Relaxed structures: P4/mmm FeNi(100) on P-3m1 La2O3(0001)

6 cells of FeNi(100) on 4 of La2O3(0001), with [001] along [1-100]; the film is strained by +4.7% and −3.9% in the plane and −0.5% along its normal. The learned potential PET-MAD placed the film on the substrate, for up to three pairs of terminations. DFT then relaxed up to 6 Å on each side of the interface, with the rest of the substrate held and the rest of the film rigid, and the same atoms of each slab alone.

The interface (30 Fe, 24 La, 30 Ni and 36 O atoms), relaxed in r2SCAN+rVV10:
120
Lattice="0 6.7967 0 -7.8482 0 0 0 0 43.2" pbc="T T F"
O -3.925 2.262 6.834
O -0.001 2.262 6.834
O -5.888 5.66 6.834
O -1.963 5.66 6.834
La -5.889 1.127 7.462
La -1.965 1.127 7.462
La -3.927 4.525 7.462
La -0.003 4.525 7.462
O -7.846 0.007 8.997
O -3.921 0.007 8.997
O -5.883 3.405 8.997
O -1.959 3.405 8.997
La -3.927 2.263 10.491
La -0.003 2.263 10.491
La -5.889 5.662 10.491
La -1.965 5.662 10.491
O -5.884 1.134 11.164
O -1.96 1.134 11.164
O -7.846 4.532 11.164
O -3.922 4.532 11.164
O -3.924 2.266 12.93
O 0 2.266 12.93
O -5.886 5.664 12.93
O -1.962 5.664 12.93
La -5.886 1.133 13.588
La -1.962 1.133 13.588
La -3.924 4.531 13.588
La 0 4.531 13.588
O -3.924 0 15.079
O 0 0 15.079
O -5.886 3.398 15.079
O -1.962 3.398 15.079
La -3.924 2.266 16.569
La 0 2.266 16.569
La -5.886 5.664 16.569
La -1.962 5.664 16.569
O -5.886 1.133 17.227
O -1.962 1.133 17.227
O -3.924 4.531 17.227
O 0 4.531 17.227
O -3.899 2.269 19.003
O -0.025 2.27 19.001
O -5.886 5.642 19.017
O -1.963 5.675 19.019
La -5.887 1.14 19.646
La -1.961 1.134 19.69
La -3.918 4.526 19.675
La -0.007 4.526 19.676
O -5.889 3.285 21.137
O -7.773 0.027 21.171
O -4.001 0.026 21.174
O -1.961 3.461 21.177
La -7.819 2.269 22.641
La -3.953 2.265 22.638
La -5.886 5.764 22.617
La -1.963 5.624 22.725
O -1.96 1.125 23.125
O -7.758 4.519 23.256
O -4.018 4.516 23.254
O -5.888 1.114 23.532
Fe -1.978 1.009 25.084
Fe -7.318 4.392 25.194
Fe -4.456 4.39 25.19
Fe -7.153 0.974 25.316
Fe -4.621 0.974 25.309
Fe -1.968 4.338 25.416
Ni -3.294 2.629 26.406
Ni -0.641 2.625 26.401
Ni -5.889 2.785 26.416
Ni -5.891 5.96 26.389
Ni -3.255 6.121 26.398
Ni -0.677 6.123 26.396
Fe -7.153 0.968 27.702
Fe -4.628 0.967 27.7
Fe -1.969 0.981 27.7
Fe -7.252 4.374 27.716
Fe -4.531 4.377 27.718
Fe -1.966 4.367 27.734
Ni -5.891 2.689 28.965
Ni -3.276 2.656 28.964
Ni -0.659 2.654 28.963
Ni -5.892 6.051 28.96
Ni -3.27 6.085 28.964
Ni -0.663 6.085 28.963
Fe -7.197 0.97 30.235
Fe -4.586 0.97 30.233
Fe -1.968 0.972 30.246
Fe -7.208 4.37 30.223
Fe -4.575 4.371 30.224
Fe -1.967 4.368 30.249
Ni -5.892 2.67 31.486
Ni -3.276 2.67 31.486
Ni -0.66 2.67 31.486
Ni -5.892 6.068 31.486
Ni -3.276 6.068 31.486
Ni -0.66 6.068 31.486
Fe -7.2 0.971 32.729
Fe -4.584 0.971 32.729
Fe -1.968 0.971 32.729
Fe -7.2 4.369 32.729
Fe -4.584 4.369 32.729
Fe -1.968 4.369 32.729
Ni -5.892 2.67 33.972
Ni -3.276 2.67 33.972
Ni -0.66 2.67 33.972
Ni -5.892 6.068 33.972
Ni -3.276 6.068 33.972
Ni -0.66 6.068 33.972
Fe -7.2 0.971 35.215
Fe -4.584 0.971 35.215
Fe -1.968 0.971 35.215
Fe -7.2 4.369 35.215
Fe -4.584 4.369 35.215
Fe -1.968 4.369 35.215
Ni -5.892 2.67 36.458
Ni -3.276 2.67 36.458
Ni -0.66 2.67 36.458
Ni -5.892 6.068 36.458
Ni -3.276 6.068 36.458
Ni -0.66 6.068 36.458

The strained slab of P4/mmm FeNi(100) alone (30 Fe and 30 Ni atoms), relaxed in r2SCAN+rVV10:
60
Lattice="0 6.7967 0 -7.8482 0 0 0 0 25.6" pbc="T T F"
Fe -7.189 0.926 7.229
Fe -4.572 0.926 7.229
Fe -1.956 0.926 7.229
Fe -7.189 4.324 7.229
Fe -4.572 4.324 7.229
Fe -1.956 4.324 7.229
Ni -5.881 2.625 8.338
Ni -3.265 2.625 8.338
Ni -0.648 2.625 8.338
Ni -5.881 6.024 8.338
Ni -3.265 6.024 8.338
Ni -0.648 6.024 8.338
Fe -7.189 0.926 9.623
Fe -4.573 0.926 9.623
Fe -1.957 0.926 9.623
Fe -7.189 4.324 9.623
Fe -4.573 4.324 9.623
Fe -1.957 4.324 9.623
Ni -5.881 2.625 10.895
Ni -3.265 2.625 10.895
Ni -0.649 2.625 10.895
Ni -5.881 6.024 10.895
Ni -3.265 6.024 10.895
Ni -0.649 6.024 10.895
Fe -7.189 0.926 12.175
Fe -4.573 0.926 12.175
Fe -1.957 0.926 12.175
Fe -7.189 4.324 12.175
Fe -4.573 4.324 12.175
Fe -1.957 4.324 12.175
Ni -5.882 2.625 13.422
Ni -3.266 2.625 13.422
Ni -0.65 2.625 13.422
Ni -5.882 6.024 13.422
Ni -3.266 6.024 13.422
Ni -0.65 6.024 13.422
Fe -7.19 0.926 14.665
Fe -4.574 0.926 14.665
Fe -1.958 0.926 14.665
Fe -7.19 4.324 14.665
Fe -4.574 4.324 14.665
Fe -1.958 4.324 14.665
Ni -5.882 2.625 15.908
Ni -3.266 2.625 15.908
Ni -0.65 2.625 15.908
Ni -5.882 6.024 15.908
Ni -3.266 6.024 15.908
Ni -0.65 6.024 15.908
Fe -7.19 0.926 17.151
Fe -4.574 0.926 17.151
Fe -1.958 0.926 17.151
Fe -7.19 4.324 17.151
Fe -4.574 4.324 17.151
Fe -1.958 4.324 17.151
Ni -5.882 2.625 18.394
Ni -3.266 2.625 18.394
Ni -0.65 2.625 18.394
Ni -5.882 6.024 18.394
Ni -3.266 6.024 18.394
Ni -0.65 6.024 18.394

The strained slab of P4/mmm FeNi(100) alone (30 Fe and 30 Ni atoms), relaxed in r2SCAN+rVV10:
60
Lattice="0 6.7967 0 -7.8482 0 0 0 0 25.6" pbc="T T F"
Ni -7.836 0.97 7.192
Ni -5.22 0.97 7.192
Ni -2.604 0.97 7.192
Ni -7.836 4.369 7.192
Ni -5.22 4.369 7.192
Ni -2.604 4.369 7.192
Fe -6.528 2.67 8.283
Fe -3.912 2.67 8.283
Fe -1.296 2.67 8.283
Fe -6.528 6.068 8.283
Fe -3.912 6.068 8.283
Fe -1.296 6.068 8.283
Ni -7.835 0.971 9.621
Ni -5.218 0.971 9.621
Ni -2.603 0.971 9.621
Ni -7.835 4.369 9.621
Ni -5.218 4.369 9.621
Ni -2.603 4.369 9.621
Fe -6.526 2.67 10.894
Fe -3.909 2.67 10.894
Fe -1.293 2.67 10.894
Fe -6.526 6.068 10.894
Fe -3.909 6.068 10.894
Fe -1.293 6.068 10.894
Ni -7.833 0.971 12.147
Ni -5.216 0.971 12.147
Ni -2.6 0.971 12.147
Ni -7.833 4.369 12.147
Ni -5.216 4.369 12.147
Ni -2.6 4.369 12.147
Fe -6.523 2.67 13.422
Fe -3.907 2.67 13.422
Fe -1.291 2.67 13.422
Fe -6.523 6.069 13.422
Fe -3.907 6.069 13.422
Fe -1.291 6.069 13.422
Ni -7.831 0.971 14.665
Ni -5.215 0.971 14.665
Ni -2.599 0.971 14.665
Ni -7.831 4.369 14.665
Ni -5.215 4.369 14.665
Ni -2.599 4.369 14.665
Fe -6.523 2.67 15.908
Fe -3.907 2.67 15.908
Fe -1.291 2.67 15.908
Fe -6.523 6.069 15.908
Fe -3.907 6.069 15.908
Fe -1.291 6.069 15.908
Ni -7.831 0.971 17.151
Ni -5.215 0.971 17.151
Ni -2.599 0.971 17.151
Ni -7.831 4.369 17.151
Ni -5.215 4.369 17.151
Ni -2.599 4.369 17.151
Fe -6.523 2.67 18.394
Fe -3.907 2.67 18.394
Fe -1.291 2.67 18.394
Fe -6.523 6.069 18.394
Fe -3.907 6.069 18.394
Fe -1.291 6.069 18.394
